Relaxed structures: P4/mmm Ba2Nb5O9(001) on Fm-3m MgO(100)

1 cell of Ba2Nb5O9(001) on 2 of MgO(100), with [010] along [001]; the film is strained by +0.4% and +0.4% in the plane and −0.1% along its normal. The learned potential PET-MAD placed the film on the substrate, for up to three pairs of terminations. DFT then relaxed up to 6 Å on each side of the interface, with the rest of the substrate held and the rest of the film rigid, and the same atoms of each slab alone.

The interface (Ba2Mg18Nb5O27), relaxed in r2SCAN+rVV10:
52
Lattice="2.9591 2.9591 0 -2.9591 2.9591 0 0 0 43.2" pbc="T T F"
O 1.477 1.479 7.037
O 1.477 4.438 7.037
Mg -0.003 2.959 7.053
Mg 2.956 2.959 7.053
Mg 1.477 1.479 9.141
Mg 1.477 4.439 9.141
O -0.003 2.958 9.16
O 2.956 2.959 9.16
Mg -0.002 2.959 11.236
Mg 2.957 2.959 11.236
O 1.478 1.479 11.253
O 1.478 4.438 11.253
O 0 0 13.336
Mg -1.48 1.48 13.336
Mg 1.48 1.48 13.336
O 0 2.959 13.336
Mg 0 0 15.428
O -1.48 1.48 15.428
O 1.48 1.48 15.428
Mg 0 2.959 15.428
O 0 0 17.521
Mg -1.48 1.48 17.521
Mg 1.48 1.48 17.521
O 0 2.959 17.521
O -1.48 1.48 19.62
O 1.479 1.479 19.616
Mg 0 2.959 19.619
Mg 2.959 2.959 19.619
O -0.001 0 21.722
Mg 1.479 1.48 21.728
O -0.001 2.959 21.722
Mg 1.479 4.438 21.702
O 1.479 1.479 23.739
Mg -0.001 2.959 23.845
Mg 2.958 2.959 23.845
O 1.479 4.439 23.939
O -0.001 2.959 26.01
O 2.958 2.959 26.01
Nb 1.478 4.438 26.141
O 1.478 1.479 28.14
Nb -0.001 2.959 28.091
Nb 2.958 2.959 28.091
Nb 1.478 4.438 30.097
O -0.002 2.958 30.218
O 2.958 2.959 30.218
Ba 1.481 1.481 32.083
O 1.474 4.435 32.233
O -0.001 0.002 34.219
O -0.003 2.956 34.219
Nb 1.478 4.439 34.204
Ba -1.473 4.443 36.034
O 1.469 4.43 36.176

The strained slab of P4/mmm Ba2Nb5O9(001) alone (Ba2Nb5O9), relaxed in r2SCAN+rVV10:
16
Lattice="2.9591 2.9591 0 -2.9591 2.9591 0 0 0 24" pbc="T T F"
O -2.952 2.955 6.939
O 0.007 2.954 6.94
Nb -1.473 1.475 7.032
Nb -2.951 2.953 8.984
Nb 0.007 2.955 8.984
O -1.473 4.434 9.06
Nb -1.474 1.475 11.022
O -2.953 2.955 11.127
O 0.006 2.954 11.127
Ba -1.47 4.436 12.997
O 1.482 4.431 13.147
Nb -1.474 1.476 15.118
O -2.952 2.956 15.133
O 0.005 2.951 15.134
Ba -1.465 4.438 16.948
O 1.477 4.426 17.09

The interface (Ba2Mg18Nb5O27), relaxed in r2SCAN+rVV10:
52
Lattice="2.9591 2.9591 0 -2.9591 2.9591 0 0 0 43.2" pbc="T T F"
O 1.477 1.479 6.834
Mg -0.003 2.959 6.85
Mg 2.956 2.959 6.85
O 1.477 4.438 6.834
Mg 1.477 1.479 8.938
Mg 1.477 4.439 8.938
O -0.003 2.958 8.957
O 2.956 2.959 8.957
O 1.478 1.479 11.05
Mg -0.002 2.959 11.033
Mg 2.957 2.959 11.033
O 1.478 4.438 11.05
O 0 0 13.133
Mg -1.48 1.48 13.133
Mg 1.48 1.48 13.133
O 0 2.959 13.133
Mg 0 0 15.225
O -1.48 1.48 15.225
O 1.48 1.48 15.225
Mg 0 2.959 15.225
O 0 0 17.317
Mg -1.48 1.48 17.317
Mg 1.48 1.48 17.317
O 0 2.959 17.317
Mg 0.001 0 19.426
O -1.479 1.48 19.418
O 1.48 1.48 19.418
Mg 0 2.959 19.4
Mg -1.479 1.479 21.525
Mg 1.481 1.48 21.525
O -2.957 2.959 21.525
O 0 2.959 21.49
Mg -0.001 2.959 23.432
O -1.478 1.478 23.72
O 1.481 1.482 23.72
Mg -2.954 2.96 23.992
O -2.941 2.963 26.175
Ba 0.045 2.966 26.363
O -1.447 1.487 28.154
Nb -2.925 2.965 28.163
O -1.448 4.442 28.154
O -2.93 2.965 30.124
Ba 0.032 2.965 30.293
O -1.448 1.486 32.138
O -1.45 4.444 32.14
Nb -2.928 2.965 32.253
O 0.031 2.963 34.204
Nb -1.443 1.48 34.306
Nb -1.45 4.444 34.308
Nb -2.924 2.973 36.24
O -1.446 1.488 36.357
O -1.45 4.446 36.358

The strained slab of P4/mmm Ba2Nb5O9(001) alone (Ba2Nb5O9), relaxed in r2SCAN+rVV10:
16
Lattice="2.9591 2.9591 0 -2.9591 2.9591 0 0 0 24" pbc="T T F"
O -2.925 2.966 6.95
Ba 0.038 2.971 7.033
O -1.444 1.49 8.876
Nb -2.923 2.97 8.886
O -1.444 4.448 8.876
O -2.924 2.969 10.865
Ba 0.036 2.969 11.023
O -1.443 1.49 12.875
O -1.445 4.448 12.877
Nb -2.923 2.969 12.99
O 0.036 2.967 14.941
Nb -1.438 1.484 15.043
Nb -1.445 4.448 15.045
Nb -2.919 2.976 16.978
O -1.441 1.492 17.094
O -1.445 4.45 17.095
